Relaxed surfaces of Ni9O10 (P-1)

Miller indices refer to the conventional cell with roughly a = 5.1 Å, b = 5.9 Å, c = 6.6 Å, alpha = 102.8°, beta = 97.9°, gamma = 106.9°. A slab's termination, or an adsorbate's site, needn't be the most stable one. Unless it was free, the lattice is the bulk crystal's, which may come from another functional.

A (10-3) slab (72 Ni and 80 O atoms, net moment 2 μB), relaxed in r2SCAN+U:
152
Lattice="5.848 0 0 -0.0891 29.1238 0 0 0 20.4983" pbc="T T F"
O 4.336 10.198 6.93
O 4.284 24.767 6.905
O 4.355 1.431 7.143
O 1.455 1.461 7.112
Ni 5.836 2.986 7.113
O 1.579 4.239 7.116
O 4.239 4.252 7.138
Ni 2.903 5.857 7.111
O 1.606 7.443 7.133
O 1.396 13.092 7.074
O 4.351 13.093 7.13
Ni 2.866 14.517 7.099
Ni 5.8 14.542 7.126
O 1.414 16.013 7.107
O 4.319 15.991 7.14
Ni 5.791 17.544 7.1
O 1.535 18.797 7.093
O 4.195 18.809 7.119
Ni 2.856 20.416 7.08
O 1.559 22.005 7.099
O 4.21 21.97 7.143
Ni -0.07 23.246 7.124
O 1.381 24.756 7.138
O 1.348 27.661 7.067
O 4.302 27.658 7.122
Ni 2.816 29.084 7.097
Ni 5.751 29.109 7.122
Ni 2.919 2.87 7.168
O 4.255 7.407 7.184
Ni -0.027 8.681 7.156
Ni 2.984 8.851 7.241
O 1.431 10.189 7.163
Ni 2.902 11.638 7.172
Ni 5.775 11.606 7.17
Ni 2.868 17.426 7.152
Ni 2.94 23.412 7.208
Ni 2.853 26.203 7.157
Ni 5.727 26.171 7.155
O 5.806 2.888 9.148
Ni 1.412 4.373 9.148
Ni 4.404 4.397 9.15
O 2.803 14.481 9.104
O 5.769 17.453 9.137
Ni 1.369 18.938 9.13
Ni 4.361 18.961 9.126
Ni 1.381 21.8 9.14
O 2.762 29.045 9.102
Ni 1.462 1.445 9.229
Ni 4.362 1.419 9.239
O 2.931 2.878 9.199
O 2.851 5.87 9.232
Ni 1.428 7.24 9.175
Ni 4.379 7.285 9.193
O 0.112 8.584 9.219
O 2.748 8.601 9.247
Ni 1.403 10.199 9.214
O 0.107 11.799 9.188
O 2.739 11.792 9.214
Ni 1.429 13.136 9.204
Ni 4.327 13.076 9.225
O 0.016 14.497 9.199
Ni 1.421 16.01 9.226
Ni 4.322 15.988 9.234
O 2.891 17.442 9.185
O 2.801 20.43 9.197
Ni 4.334 21.846 9.154
O 0.068 23.147 9.187
O 2.696 23.163 9.213
Ni 1.357 24.755 9.189
O 0.06 26.356 9.175
O 2.692 26.35 9.2
Ni 4.28 27.633 9.215
Ni 1.382 27.695 9.196
O -0.031 29.054 9.196
O 0.002 20.461 9.316
O 0.046 5.902 9.352
O 1.383 4.281 11.17
O 1.336 18.861 11.161
Ni 2.871 23.317 11.245
O 1.315 1.599 11.296
O 4.528 1.584 11.27
Ni 0.001 2.944 11.344
Ni 2.897 2.9 11.327
O 4.426 4.315 11.292
O 4.344 7.311 11.321
Ni 5.812 8.745 11.284
Ni 2.913 8.769 11.278
O 1.368 10.26 11.315
Ni 5.802 11.621 11.308
Ni 2.904 11.681 11.289
O 1.276 12.96 11.326
O 4.491 12.963 11.3
Ni -0.02 14.561 11.299
O 1.274 16.175 11.291
O 4.488 16.158 11.263
Ni -0.044 17.523 11.334
Ni 2.85 17.476 11.314
O 4.38 18.886 11.268
Ni -0.043 20.393 11.343
Ni 2.837 20.371 11.342
O 1.42 21.858 11.341
O 4.295 21.864 11.255
Ni 5.759 23.294 11.253
O 1.324 24.803 11.302
Ni 2.858 26.229 11.273
Ni 5.756 26.168 11.292
O 1.232 27.507 11.318
O 4.446 27.517 11.292
Ni -0.065 29.108 11.298
Ni 0.018 5.813 11.374
Ni 2.873 5.792 11.373
O 1.468 7.301 11.371
O 4.425 10.269 11.407
O 4.376 24.824 11.384
Ni 4.291 1.33 13.276
O 3.021 2.773 13.336
Ni 4.331 13.122 13.34
Ni 1.458 13.153 13.342
O 5.802 14.573 13.349
Ni 4.244 15.917 13.271
O 2.973 17.359 13.325
Ni 4.317 21.89 13.332
O 2.9 23.269 13.34
Ni 1.412 27.694 13.333
Ni 4.285 27.658 13.332
O 5.756 29.11 13.349
Ni 1.453 1.497 13.357
O 5.672 2.737 13.386
Ni 4.375 4.327 13.409
O 3.039 5.94 13.381
O 5.698 5.947 13.405
Ni 1.444 7.205 13.405
Ni 4.367 7.324 13.352
O 5.817 8.737 13.403
O 2.913 8.761 13.37
Ni 1.432 10.212 13.386
Ni 4.365 10.238 13.412
O -0.012 11.663 13.439
O 2.882 11.664 13.382
Ni 1.406 16.081 13.353
O 5.626 17.326 13.374
Ni 4.324 18.914 13.388
O 3.029 20.549 13.354
O 5.604 20.559 13.378
Ni 1.395 21.773 13.377
O 5.738 23.248 13.37
Ni 1.387 24.76 13.362
Ni 4.32 24.771 13.39
O -0.056 26.199 13.425
O 2.833 26.2 13.37
O 2.9 14.561 13.582
O 2.854 29.099 13.579

A (10-3) slab with H2O added as an adsorbate (2 H, 72 Ni and 81 O atoms), relaxed in r2SCAN+U with the first 38 atoms held:
155
Lattice="5.848 0 0 -0.0891 29.1238 0 0 0 20.4983" pbc="T T F"
O 4.3 10.153 5.662
O 4.256 24.714 5.662
O 1.389 13.087 5.815
Ni 2.865 14.524 5.846
O 1.342 27.649 5.817
Ni 2.818 29.086 5.845
O 1.493 1.496 5.862
O 4.331 1.472 5.893
Ni 2.913 2.86 5.902
Ni 5.837 2.974 5.858
O 1.626 4.194 5.858
O 4.202 4.202 5.877
Ni 2.902 5.852 5.852
O 1.62 7.468 5.861
O 4.2 7.47 5.902
Ni 5.802 8.706 5.893
Ni 2.921 8.811 5.925
O 1.484 10.148 5.9
Ni 2.909 11.626 5.913
Ni 5.758 11.591 5.932
O 4.357 13.093 5.873
Ni 5.801 14.536 5.874
O 4.284 16.035 5.892
O 1.448 16.057 5.866
Ni 2.868 17.422 5.902
Ni 5.793 17.536 5.859
O 1.581 18.754 5.857
O 4.156 18.764 5.877
Ni 2.856 20.413 5.851
O 1.575 22.028 5.862
O 4.156 22.032 5.903
Ni 5.756 23.269 5.894
Ni 2.876 23.373 5.924
O 1.438 24.711 5.9
Ni 2.865 26.185 5.914
Ni 5.715 26.155 5.932
O 4.31 27.655 5.872
Ni 5.755 29.099 5.873
O 2.806 14.483 7.848
O 2.761 29.041 7.847
O 5.818 2.898 7.895
Ni 1.429 4.364 7.902
Ni 4.395 4.384 7.895
Ni 1.427 7.241 7.915
Ni 4.371 7.299 7.919
O 0.113 8.591 7.947
Ni 1.422 10.191 7.948
O 0.111 11.792 7.928
Ni 1.43 13.138 7.943
O 0.017 14.502 7.93
O 5.771 17.461 7.894
Ni 1.382 18.926 7.895
Ni 4.348 18.947 7.888
Ni 1.383 21.801 7.913
Ni 4.327 21.861 7.917
O 0.069 23.149 7.949
Ni 1.378 24.748 7.95
O 0.067 26.349 7.928
Ni 1.386 27.695 7.944
O -0.027 29.058 7.929
Ni 4.362 1.434 7.983
Ni 1.473 1.452 7.978
O 2.934 2.889 7.98
O 2.85 5.868 7.965
O 2.741 8.602 7.997
O 2.741 11.796 7.955
Ni 4.328 13.08 7.968
Ni 1.428 16.015 7.98
Ni 4.316 15.996 7.983
O 2.888 17.451 7.977
O 2.803 20.429 7.958
O 2.696 23.16 7.999
O 2.697 26.352 7.956
Ni 4.283 27.637 7.968
O 0.042 5.894 8.063
O -0.003 20.454 8.058
O 1.391 4.297 9.946
O 1.342 18.858 9.935
O 1.314 1.595 10.038
O 4.534 1.583 9.995
O 4.336 7.305 10.022
Ni 5.798 8.747 10.008
Ni 2.912 8.766 10.007
Ni 5.799 11.625 10.048
Ni 2.901 11.684 10.024
O 4.488 12.967 10.038
Ni -0.041 14.569 10.044
O 1.268 16.165 10.047
O 4.488 16.155 9.996
O 4.382 18.884 10.035
O 4.298 21.859 10.018
Ni 2.87 23.313 10.011
Ni 5.759 23.294 10.015
Ni 2.859 26.229 10.024
Ni 5.756 26.17 10.048
O 4.445 27.512 10.038
Ni -0.084 29.116 10.039
Ni 0.001 2.945 10.088
Ni 2.907 2.889 10.085
O 4.434 4.317 10.052
Ni -0.003 5.828 10.107
Ni 2.882 5.804 10.121
O 1.458 7.299 10.093
O 1.363 10.262 10.062
O 4.423 10.283 10.144
O 1.271 12.969 10.066
Ni -0.045 17.513 10.08
Ni 2.858 17.453 10.077
Ni -0.044 20.386 10.098
Ni 2.838 20.364 10.105
O 1.415 21.85 10.101
O 1.322 24.808 10.064
O 4.38 24.824 10.147
O 1.228 27.516 10.067
O 5.792 0.017 12.088
Ni 1.473 1.448 12.087
Ni 4.358 1.353 12.064
O 3.062 2.681 12.103
O 5.672 2.689 12.129
O 3.045 6.036 12.139
O 5.652 6.03 12.136
Ni 1.425 7.257 12.124
Ni 4.358 7.358 12.091
O 2.945 8.744 12.101
O 5.773 8.717 12.123
Ni 1.429 10.236 12.119
Ni 4.364 10.249 12.147
O 2.873 11.676 12.121
Ni 4.32 13.139 12.081
Ni 1.47 13.173 12.061
O 5.745 14.612 12.095
Ni 4.309 15.948 12.073
Ni 1.428 16.053 12.104
O 3.029 17.287 12.094
O 5.611 17.29 12.134
Ni 4.328 18.901 12.144
O 3.03 20.544 12.118
O 5.607 20.554 12.136
Ni 1.395 21.771 12.137
Ni 4.318 21.885 12.093
O 5.738 23.247 12.131
O 2.901 23.27 12.105
Ni 1.387 24.764 12.121
Ni 4.323 24.778 12.15
O 2.83 26.205 12.123
Ni 1.427 27.701 12.063
Ni 4.279 27.669 12.082
Ni 4.407 4.33 12.212
O -0.006 11.68 12.178
O -0.047 26.212 12.179
O 2.979 0.012 12.336
O 2.93 14.61 12.336
H 3.201 5.147 13.95
H 3.232 3.633 14.17
O 3.793 4.422 14.226

A (10-3) slab with H2O added as an adsorbate (2 H, 72 Ni and 81 O atoms), relaxed in r2SCAN+U with the first 38 atoms held:
155
Lattice="5.848 0 0 -0.0891 29.1238 0 0 0 20.4983" pbc="T T F"
O 4.3 10.153 5.662
O 4.256 24.714 5.662
O 1.389 13.087 5.815
Ni 2.865 14.524 5.846
O 1.342 27.649 5.817
Ni 2.818 29.086 5.845
O 1.493 1.496 5.862
O 4.331 1.472 5.893
Ni 2.913 2.86 5.902
Ni 5.837 2.974 5.858
O 1.626 4.194 5.858
O 4.202 4.202 5.877
Ni 2.902 5.852 5.852
O 1.62 7.468 5.861
O 4.2 7.47 5.902
Ni 5.802 8.706 5.893
Ni 2.921 8.811 5.925
O 1.484 10.148 5.9
Ni 2.909 11.626 5.913
Ni 5.758 11.591 5.932
O 4.357 13.093 5.873
Ni 5.801 14.536 5.874
O 4.284 16.035 5.892
O 1.448 16.057 5.866
Ni 2.868 17.422 5.902
Ni 5.793 17.536 5.859
O 1.581 18.754 5.857
O 4.156 18.764 5.877
Ni 2.856 20.413 5.851
O 1.575 22.028 5.862
O 4.156 22.032 5.903
Ni 5.756 23.269 5.894
Ni 2.876 23.373 5.924
O 1.438 24.711 5.9
Ni 2.865 26.185 5.914
Ni 5.715 26.155 5.932
O 4.31 27.655 5.872
Ni 5.755 29.099 5.873
O 2.806 14.48 7.848
O 2.761 29.044 7.849
O 5.819 2.899 7.893
Ni 1.431 4.366 7.894
Ni 4.396 4.387 7.887
Ni 1.43 7.242 7.913
Ni 4.374 7.302 7.917
O 0.116 8.591 7.949
Ni 1.423 10.19 7.95
O 0.112 11.79 7.928
Ni 1.431 13.135 7.945
O 0.017 14.498 7.931
O 5.771 17.458 7.894
Ni 1.381 18.924 7.895
Ni 4.347 18.945 7.888
Ni 1.38 21.8 7.913
Ni 4.324 21.86 7.917
O 0.067 23.149 7.948
O 0.064 26.353 7.934
O -0.026 29.06 7.933
Ni 4.364 1.433 7.985
Ni 1.475 1.452 7.979
O 2.936 2.89 7.976
O 2.851 5.871 7.958
O 2.743 8.602 7.998
O 2.742 11.793 7.956
Ni 4.328 13.077 7.969
Ni 1.427 16.012 7.98
Ni 4.316 15.994 7.983
O 2.887 17.449 7.977
O 2.801 20.427 7.957
O 2.693 23.16 7.997
Ni 1.375 24.751 7.952
O 2.692 26.356 7.962
Ni 4.281 27.639 7.972
Ni 1.384 27.698 7.953
O 0.044 5.896 8.057
O -0.006 20.452 8.056
O 1.392 4.301 9.932
O 1.338 18.855 9.935
O 1.325 1.603 10.043
O 4.542 1.597 9.998
O 4.432 4.33 10.032
O 4.346 7.304 10.018
Ni 5.806 8.741 10.015
Ni 2.917 8.76 10.011
Ni 2.904 11.676 10.027
O 4.49 12.959 10.04
Ni -0.04 14.562 10.046
O 4.488 16.148 9.997
O 1.267 16.16 10.047
O 4.379 18.878 10.035
O 4.292 21.856 10.017
Ni 2.862 23.313 10.009
Ni 5.75 23.295 10.012
Ni 2.844 26.239 10.038
O 4.434 27.522 10.041
Ni 0.012 0.001 10.05
Ni 2.912 2.895 10.076
Ni 0.008 2.955 10.075
Ni 0.005 5.83 10.096
Ni 2.887 5.808 10.105
O 1.463 7.295 10.101
O 1.367 10.255 10.065
O 4.426 10.272 10.149
Ni 5.802 11.617 10.051
O 1.272 12.963 10.068
Ni 2.856 17.447 10.077
Ni -0.047 17.508 10.081
Ni -0.05 20.382 10.096
Ni 2.833 20.361 10.104
O 1.408 21.847 10.098
O 1.313 24.807 10.064
O 4.368 24.826 10.14
Ni 5.745 26.174 10.055
O 1.216 27.515 10.108
O 5.783 0.061 12.082
Ni 4.379 1.405 12.084
Ni 1.481 1.502 12.089
O 3.09 2.737 12.098
O 5.68 2.745 12.123
Ni 4.383 4.35 12.14
O 3.079 5.993 12.117
O 5.656 6.003 12.135
Ni 1.443 7.22 12.136
Ni 4.367 7.334 12.093
O 2.949 8.719 12.105
O 5.785 8.697 12.131
Ni 1.433 10.217 12.122
O 2.876 11.659 12.124
Ni 4.322 13.127 12.084
Ni 1.472 13.159 12.064
O 5.745 14.602 12.096
Ni 4.308 15.938 12.072
Ni 1.427 16.043 12.104
O 3.027 17.277 12.094
O 5.61 17.282 12.135
Ni 4.324 18.893 12.143
O 3.023 20.537 12.116
O 5.599 20.548 12.135
Ni 1.386 21.765 12.133
Ni 4.31 21.879 12.09
O 5.728 23.24 12.129
O 2.888 23.261 12.105
Ni 1.371 24.758 12.112
Ni 4.303 24.769 12.144
O 2.826 26.202 12.137
Ni 4.272 27.689 12.065
Ni 4.369 10.229 12.151
O -0.003 11.665 12.18
O 5.758 26.19 12.176
Ni 1.362 27.676 12.173
O 2.93 14.598 12.337
O 3.023 0.084 12.387
H 2.332 28.625 13.94
O 1.624 28.005 14.258
H 2.091 27.25 14.632

A (10-3) slab with H2O added as an adsorbate (2 H, 72 Ni and 81 O atoms, net moment 2 μB), relaxed in r2SCAN+U with the first 38 atoms held:
155
Lattice="5.848 0 0 -0.0891 29.1238 0 0 0 20.4983" pbc="T T F"
O 4.3 10.153 5.662
O 4.256 24.714 5.662
O 1.389 13.087 5.815
Ni 2.865 14.524 5.846
O 1.342 27.649 5.817
Ni 2.818 29.086 5.845
O 1.493 1.496 5.862
O 4.331 1.472 5.893
Ni 2.913 2.86 5.902
Ni 5.837 2.974 5.858
O 1.626 4.194 5.858
O 4.202 4.202 5.877
Ni 2.902 5.852 5.852
O 1.62 7.468 5.861
O 4.2 7.47 5.902
Ni 5.802 8.706 5.893
Ni 2.921 8.811 5.925
O 1.484 10.148 5.9
Ni 2.909 11.626 5.913
Ni 5.758 11.591 5.932
O 4.357 13.093 5.873
Ni 5.801 14.536 5.874
O 4.284 16.035 5.892
O 1.448 16.057 5.866
Ni 2.868 17.422 5.902
Ni 5.793 17.536 5.859
O 1.581 18.754 5.857
O 4.156 18.764 5.877
Ni 2.856 20.413 5.851
O 1.575 22.028 5.862
O 4.156 22.032 5.903
Ni 5.756 23.269 5.894
Ni 2.876 23.373 5.924
O 1.438 24.711 5.9
Ni 2.865 26.185 5.914
Ni 5.715 26.155 5.932
O 4.31 27.655 5.872
Ni 5.755 29.099 5.873
O 2.807 14.484 7.848
O 2.761 29.042 7.847
O 5.817 2.891 7.89
Ni 1.428 4.365 7.884
Ni 4.395 4.389 7.881
Ni 1.429 7.242 7.908
Ni 4.375 7.304 7.928
O 0.111 11.792 7.924
Ni 1.431 13.136 7.946
O 0.017 14.503 7.93
O 5.772 17.464 7.894
Ni 1.382 18.927 7.896
Ni 4.348 18.947 7.889
Ni 1.383 21.805 7.915
Ni 4.327 21.864 7.919
O 0.066 26.354 7.93
Ni 1.385 27.698 7.945
O -0.027 29.062 7.932
Ni 1.473 1.449 7.975
Ni 4.36 1.429 7.98
O 2.934 2.883 7.969
O 2.849 5.864 7.953
O 0.118 8.59 7.952
O 2.741 8.597 8.006
Ni 1.424 10.191 7.955
O 2.743 11.794 7.953
Ni 4.328 13.077 7.97
Ni 1.427 16.014 7.981
Ni 4.316 15.995 7.984
O 2.888 17.454 7.978
O 2.803 20.434 7.96
O 0.069 23.155 7.951
O 2.697 23.166 8
Ni 1.377 24.751 7.951
O 2.697 26.356 7.958
Ni 4.283 27.639 7.969
O 0.046 5.893 8.056
O -0.003 20.46 8.06
O 1.386 4.275 9.907
O 1.342 18.865 9.937
Ni 0.005 0.005 10.044
O 4.533 1.588 9.998
O 4.433 4.306 10.01
O 4.349 7.288 10.024
Ni 5.816 8.733 10.035
Ni 2.914 8.751 10.03
O 1.365 10.264 10.046
Ni 2.905 11.674 10.027
O 4.491 12.959 10.034
Ni -0.039 14.564 10.046
O 1.269 16.167 10.046
O 4.489 16.157 9.996
O 4.38 18.892 10.036
O 4.298 21.871 10.02
Ni 2.87 23.323 10.013
Ni 5.758 23.306 10.017
Ni 2.858 26.243 10.028
O 4.445 27.53 10.043
O 1.316 1.6 10.052
Ni 0.002 2.947 10.058
Ni 2.904 2.889 10.058
Ni 0.012 5.813 10.099
Ni 2.882 5.794 10.097
O 1.464 7.273 10.13
Ni 5.8 11.616 10.05
O 1.273 12.966 10.065
Ni -0.045 17.515 10.082
Ni 2.858 17.454 10.078
Ni -0.045 20.391 10.1
Ni 2.837 20.369 10.108
O 1.414 21.861 10.104
O 1.32 24.824 10.069
Ni 5.756 26.186 10.054
O 1.227 27.532 10.07
O 4.425 10.261 10.156
O 4.381 24.843 10.152
O 5.793 0.067 12.099
Ni 4.356 1.4 12.067
Ni 1.478 1.505 12.094
O 3.091 2.762 12.088
O 5.641 2.763 12.13
Ni 4.374 4.333 12.116
O 3.056 5.84 12.117
Ni 4.366 7.334 12.102
O 0.007 8.738 12.126
O 2.887 8.773 12.102
Ni 1.433 10.216 12.127
O 2.888 11.671 12.116
Ni 4.322 13.133 12.08
Ni 1.472 13.161 12.06
O 5.747 14.613 12.094
Ni 4.309 15.946 12.072
Ni 1.428 16.049 12.104
O 3.03 17.289 12.093
O 5.611 17.293 12.134
Ni 4.328 18.903 12.144
O 3.03 20.557 12.119
O 5.606 20.567 12.138
Ni 1.394 21.784 12.138
Ni 4.318 21.899 12.094
O 2.9 23.291 12.106
O 5.738 23.268 12.133
Ni 1.387 24.786 12.124
O 2.832 26.238 12.127
Ni 1.426 27.732 12.064
Ni 4.276 27.705 12.083
O 5.681 5.835 12.155
Ni 1.454 7.226 12.196
Ni 4.37 10.229 12.155
O -0.017 11.675 12.17
Ni 4.322 24.798 12.153
O -0.05 26.243 12.184
O 2.971 0.07 12.333
O 2.927 14.611 12.333
H 0.692 5.999 13.87
H 2.204 6.013 14.04
O 1.422 6.572 14.187

A (10-3) slab with H2O added as an adsorbate (2 H, 72 Ni and 81 O atoms), relaxed in r2SCAN+U with the first 38 atoms held:
155
Lattice="5.848 0 0 -0.0891 29.1238 0 0 0 20.4983" pbc="T T F"
O 4.3 10.153 5.662
O 4.256 24.714 5.662
O 1.389 13.087 5.815
Ni 2.865 14.524 5.846
O 1.342 27.649 5.817
Ni 2.818 29.086 5.845
O 1.493 1.496 5.862
O 4.331 1.472 5.893
Ni 2.913 2.86 5.902
Ni 5.837 2.974 5.858
O 1.626 4.194 5.858
O 4.202 4.202 5.877
Ni 2.902 5.852 5.852
O 1.62 7.468 5.861
O 4.2 7.47 5.902
Ni 5.802 8.706 5.893
Ni 2.921 8.811 5.925
O 1.484 10.148 5.9
Ni 2.909 11.626 5.913
Ni 5.758 11.591 5.932
O 4.357 13.093 5.873
Ni 5.801 14.536 5.874
O 4.284 16.035 5.892
O 1.448 16.057 5.866
Ni 2.868 17.422 5.902
Ni 5.793 17.536 5.859
O 1.581 18.754 5.857
O 4.156 18.764 5.877
Ni 2.856 20.413 5.851
O 1.575 22.028 5.862
O 4.156 22.032 5.903
Ni 5.756 23.269 5.894
Ni 2.876 23.373 5.924
O 1.438 24.711 5.9
Ni 2.865 26.185 5.914
Ni 5.715 26.155 5.932
O 4.31 27.655 5.872
Ni 5.755 29.099 5.873
O 2.806 14.482 7.848
O 2.76 29.041 7.847
O 5.818 2.898 7.894
Ni 1.429 4.363 7.903
Ni 4.394 4.384 7.896
Ni 1.428 7.24 7.917
Ni 4.372 7.299 7.919
O 0.113 8.59 7.948
Ni 1.422 10.19 7.948
O 0.111 11.792 7.927
Ni 1.43 13.137 7.944
O 0.017 14.501 7.93
O 5.772 17.46 7.894
Ni 1.382 18.925 7.895
Ni 4.348 18.947 7.888
Ni 1.383 21.8 7.913
Ni 4.327 21.861 7.917
O 0.069 23.149 7.949
Ni 1.377 24.748 7.949
O 0.066 26.349 7.927
Ni 1.385 27.695 7.944
O -0.028 29.058 7.93
Ni 4.361 1.435 7.985
Ni 1.472 1.452 7.98
O 2.933 2.89 7.982
O 2.85 5.868 7.964
O 2.742 8.602 7.998
O 2.741 11.795 7.955
Ni 4.328 13.079 7.968
Ni 1.428 16.014 7.98
Ni 4.316 15.996 7.983
O 2.888 17.451 7.977
O 2.804 20.428 7.958
O 2.696 23.16 7.999
O 2.697 26.352 7.955
Ni 4.282 27.637 7.968
O 0.043 5.893 8.067
O -0.003 20.454 8.058
O 1.389 4.296 9.948
O 1.341 18.858 9.935
O 1.312 1.596 10.04
O 4.53 1.584 9.998
O 4.34 7.306 10.022
Ni 5.801 8.746 10.009
Ni 2.915 8.765 10.008
Ni 5.8 11.624 10.048
Ni 2.902 11.683 10.024
O 4.489 12.966 10.038
Ni -0.04 14.568 10.044
O 1.269 16.164 10.047
O 4.489 16.153 9.997
O 4.382 18.883 10.035
O 4.297 21.858 10.018
Ni 2.87 23.313 10.011
Ni 5.758 23.294 10.014
Ni 2.858 26.228 10.024
Ni 5.755 26.17 10.048
O 4.444 27.511 10.038
Ni -0.087 29.117 10.039
Ni -0.001 2.946 10.09
Ni 2.905 2.891 10.09
O 4.435 4.318 10.053
Ni -0.001 5.828 10.109
Ni 2.884 5.803 10.12
O 1.46 7.299 10.096
O 1.365 10.26 10.062
O 4.424 10.28 10.144
O 1.272 12.969 10.065
Ni -0.045 17.512 10.081
Ni 2.858 17.452 10.077
Ni -0.045 20.385 10.098
Ni 2.838 20.363 10.105
O 1.415 21.849 10.101
O 1.321 24.807 10.063
O 4.379 24.824 10.147
O 1.226 27.516 10.067
O 5.788 0.017 12.088
Ni 1.469 1.444 12.088
Ni 4.356 1.352 12.067
O 3.06 2.679 12.113
O 5.666 2.689 12.134
O 3.056 6.028 12.138
O 5.658 6.028 12.138
Ni 1.432 7.252 12.127
Ni 4.362 7.355 12.093
O 2.946 8.741 12.102
O 5.777 8.715 12.126
Ni 1.431 10.233 12.119
Ni 4.366 10.246 12.147
O 2.874 11.673 12.121
Ni 4.321 13.137 12.082
Ni 1.47 13.171 12.062
O 5.746 14.61 12.096
Ni 4.31 15.946 12.072
Ni 1.428 16.051 12.105
O 3.03 17.285 12.095
O 5.612 17.289 12.134
Ni 4.328 18.899 12.145
O 3.03 20.543 12.118
O 5.607 20.553 12.136
Ni 1.394 21.77 12.136
Ni 4.318 21.884 12.093
O 5.737 23.246 12.131
O 2.901 23.269 12.105
Ni 1.386 24.763 12.121
Ni 4.322 24.777 12.149
O 2.829 26.204 12.122
Ni 1.426 27.7 12.063
Ni 4.277 27.667 12.081
Ni 4.405 4.34 12.218
O -0.005 11.677 12.178
O -0.049 26.211 12.179
O 2.978 0.01 12.337
O 2.93 14.607 12.336
H 3.226 3.551 14.051
H 3.189 5.074 14.074
O 3.786 4.325 14.229

A (10-3) slab with H2O added as an adsorbate (2 H, 72 Ni and 81 O atoms), relaxed in r2SCAN+U with the first 38 atoms held:
155
Lattice="5.848 0 0 -0.0891 29.1238 0 0 0 20.4983" pbc="T T F"
O 4.3 10.153 5.662
O 4.256 24.714 5.662
O 1.389 13.087 5.815
Ni 2.865 14.524 5.846
O 1.342 27.649 5.817
Ni 2.818 29.086 5.845
O 1.493 1.496 5.862
O 4.331 1.472 5.893
Ni 2.913 2.86 5.902
Ni 5.837 2.974 5.858
O 1.626 4.194 5.858
O 4.202 4.202 5.877
Ni 2.902 5.852 5.852
O 1.62 7.468 5.861
O 4.2 7.47 5.902
Ni 5.802 8.706 5.893
Ni 2.921 8.811 5.925
O 1.484 10.148 5.9
Ni 2.909 11.626 5.913
Ni 5.758 11.591 5.932
O 4.357 13.093 5.873
Ni 5.801 14.536 5.874
O 4.284 16.035 5.892
O 1.448 16.057 5.866
Ni 2.868 17.422 5.902
Ni 5.793 17.536 5.859
O 1.581 18.754 5.857
O 4.156 18.764 5.877
Ni 2.856 20.413 5.851
O 1.575 22.028 5.862
O 4.156 22.032 5.903
Ni 5.756 23.269 5.894
Ni 2.876 23.373 5.924
O 1.438 24.711 5.9
Ni 2.865 26.185 5.914
Ni 5.715 26.155 5.932
O 4.31 27.655 5.872
Ni 5.755 29.099 5.873
O 2.806 14.482 7.848
O 2.761 29.042 7.847
O 5.817 2.897 7.894
Ni 1.428 4.365 7.897
Ni 4.394 4.386 7.889
Ni 1.428 7.241 7.918
Ni 4.373 7.3 7.919
O 0.112 11.791 7.927
Ni 1.431 13.136 7.944
O 0.017 14.5 7.93
O 5.772 17.461 7.893
Ni 1.383 18.925 7.896
Ni 4.348 18.946 7.888
Ni 1.382 21.802 7.914
Ni 4.327 21.861 7.918
O 0.069 23.151 7.95
O 0.066 26.351 7.928
Ni 1.385 27.696 7.944
O -0.028 29.059 7.931
Ni 4.361 1.432 7.982
Ni 1.472 1.45 7.978
O 2.933 2.888 7.976
O 2.849 5.867 7.962
O 0.114 8.588 7.95
O 2.742 8.599 8
Ni 1.423 10.189 7.951
O 2.742 11.794 7.954
Ni 4.328 13.077 7.969
Ni 1.428 16.013 7.981
Ni 4.316 15.995 7.983
O 2.888 17.451 7.977
O 2.803 20.43 7.958
O 2.696 23.162 7.999
Ni 1.377 24.749 7.95
O 2.696 26.354 7.956
Ni 4.282 27.638 7.968
O 0.043 5.893 8.065
O -0.003 20.456 8.059
O 1.387 4.292 9.939
O 1.342 18.859 9.935
O 1.313 1.597 10.045
O 4.533 1.586 9.997
O 4.43 4.315 10.03
O 4.344 7.293 10.021
Ni 5.804 8.739 10.017
Ni 2.915 8.756 10.012
Ni 5.802 11.619 10.049
Ni 2.904 11.677 10.025
O 4.49 12.962 10.038
Ni -0.04 14.564 10.045
O 1.269 16.163 10.046
O 4.49 16.153 9.996
O 4.382 18.884 10.036
O 4.297 21.862 10.019
Ni 2.869 23.316 10.012
Ni 5.758 23.298 10.015
Ni 2.858 26.234 10.026
O 4.444 27.518 10.039
Ni -0.085 29.121 10.043
Ni 0.001 2.946 10.078
Ni 2.902 2.885 10.074
Ni 0.006 5.827 10.105
Ni 2.877 5.809 10.109
O 1.459 7.293 10.116
O 1.366 10.255 10.064
O 4.426 10.277 10.139
O 1.273 12.965 10.065
Ni -0.044 17.512 10.081
Ni 2.859 17.451 10.078
Ni -0.045 20.386 10.098
Ni 2.838 20.365 10.106
O 1.414 21.853 10.102
O 1.32 24.813 10.065
O 4.38 24.83 10.148
Ni 5.755 26.176 10.05
O 1.227 27.522 10.068
O 5.789 0.036 12.094
Ni 4.353 1.371 12.071
Ni 1.473 1.472 12.098
O 3.071 2.711 12.095
O 5.657 2.716 12.137
Ni 4.369 4.323 12.12
O 3.091 5.969 12.125
Ni 4.362 7.33 12.087
O 2.963 8.73 12.089
O 5.766 8.705 12.114
Ni 1.432 10.218 12.122
Ni 4.369 10.233 12.144
O 2.874 11.663 12.121
Ni 4.322 13.129 12.082
Ni 1.472 13.161 12.062
O 5.746 14.606 12.095
Ni 4.31 15.942 12.072
Ni 1.429 16.046 12.103
O 3.03 17.282 12.094
O 5.612 17.287 12.134
Ni 4.328 18.898 12.144
O 3.03 20.547 12.118
O 5.607 20.557 12.136
Ni 1.394 21.775 12.136
Ni 4.318 21.889 12.093
O 2.901 23.276 12.105
O 5.737 23.253 12.131
Ni 1.386 24.772 12.121
O 2.83 26.217 12.123
Ni 1.426 27.714 12.063
Ni 4.277 27.683 12.082
O 5.633 5.975 12.153
Ni 1.446 7.25 12.193
O -0.001 11.669 12.176
Ni 4.322 24.785 12.15
O -0.049 26.222 12.18
O 2.975 0.032 12.335
O 2.932 14.603 12.334
H 0.633 6.132 14.006
H 2.148 6.128 14.181
O 1.378 6.711 14.248
